Relaxed crystal structures

Zn3P2S8 (P-4n2), relaxed in r2SCAN+rVV10:
{"group": "P-4n2", "cell": {"a": 7.754, "c": 9.074}, "sites": [["Zn", "2a", 0, 0, 0], ["Zn", "4h", 0, 0.5, 0.0158], ["P", "4f", 0.2429, 0.2571, 0.25], ["S", "8i", 0.0199, 0.7479, 0.8612], ["S", "8i", 0.0294, 0.2349, 0.3747]]}

NdZnPO (R-3m), relaxed in r2SCAN+rVV10:
{"group": "R-3m", "cell": {"a": 3.966, "c": 31.002}, "sites": [["Nd", "6c", 0, 0, 0.1185], ["Zn", "6c", 0, 0, 0.304], ["P", "6c", 0, 0, 0.3853], ["O", "6c", 0, 0, 0.1949]]}

Zn2(PO4)(OH) (P-1), relaxed in r2SCAN+rVV10:
{"group": "P-1", "cell": {"a": 5.503, "b": 5.665, "c": 6.445, "alpha": 77.45, "beta": 76.64, "gamma": 86.7}, "sites": [["Zn", "2i", 0.0257, 0.2375, 0.3108], ["Zn", "2i", 0.3851, 0.7489, 0.0081], ["H", "2i", 0.4298, 0.4071, 0.3258], ["P", "2i", 0.1679, 0.2507, 0.7734], ["O", "2i", 0.028, 0.7473, 0.0113], ["O", "2i", 0.059, 0.1133, 0.6333], ["O", "2i", 0.2304, 0.5093, 0.6465], ["O", "2i", 0.3584, 0.3908, 0.2047], ["O", "2i", 0.4061, 0.1182, 0.8295]]}

NaTbZnSe3 (Cmcm), relaxed in r2SCAN+rVV10:
{"group": "Cmcm", "cell": {"a": 4.036, "b": 13.4, "c": 10.899}, "sites": [["Na", "4c", 0, 0.2438, 0.25], ["Tb", "4a", 0, 0, 0], ["Zn", "4c", 0, 0.5313, 0.25], ["Se", "4c", 0, 0.9188, 0.25], ["Se", "8f", 0, 0.3617, 0.5714]]}

BaZn2Si2O7 (Cmcm), relaxed in r2SCAN+rVV10:
{"group": "Cmcm", "cell": {"a": 12.958, "b": 7.737, "c": 6.626}, "sites": [["Ba", "4c", 0, 0.2386, 0.25], ["Zn", "8e", 0.2739, 0, 0], ["Si", "8g", 0.1184, 0.7979, 0.25], ["O", "4c", 0, 0.884, 0.25], ["O", "8g", 0.1927, 0.9699, 0.25], ["O", "16h", 0.1314, 0.3099, 0.5446]]}

Zn4P6ON12 (I-43m), relaxed in r2SCAN+rVV10:
{"group": "I-43m", "cell": {"a": 8.005}, "sites": [["Zn", "8c", 0.1477, 0.1477, 0.1477], ["P", "12d", 0.25, 0.5, 0], ["O", "2a", 0, 0, 0], ["N", "24g", 0.1373, 0.1373, 0.4008]]}

K3Zn2F7 (I4/mmm), relaxed in r2SCAN+rVV10:
{"group": "I4/mmm", "cell": {"a": 4.027, "c": 20.981}, "sites": [["K", "2a", 0, 0, 0], ["K", "4e", 0, 0, 0.1845], ["Zn", "4e", 0, 0, 0.4033], ["F", "2b", 0, 0, 0.5], ["F", "4e", 0, 0, 0.3077], ["F", "8g", 0, 0.5, 0.0949]]}

K3Mg2F7 (I4/mmm), relaxed in r2SCAN+rVV10:
{"group": "I4/mmm", "cell": {"a": 3.951, "c": 20.951}, "sites": [["K", "2a", 0, 0, 0], ["K", "4e", 0, 0, 0.186], ["Mg", "4e", 0, 0, 0.4048], ["F", "2b", 0, 0, 0.5], ["F", "4e", 0, 0, 0.3101], ["F", "8g", 0, 0.5, 0.0944]]}

Zn3(PO4)2 (P21/c), relaxed in r2SCAN+rVV10:
{"group": "P2_1/c", "cell": {"a": 5.043, "b": 8.376, "c": 8.615, "beta": 120.55}, "sites": [["Zn", "2a", 0, 0, 0], ["Zn", "4e", 0.0394, 0.138, 0.6199], ["P", "4e", 0.342, 0.692, 0.3074], ["O", "4e", 0.1902, 0.6401, 0.7509], ["O", "4e", 0.1944, 0.5794, 0.1426], ["O", "4e", 0.2827, 0.6326, 0.4546], ["O", "4e", 0.3103, 0.1977, 0.123]]}
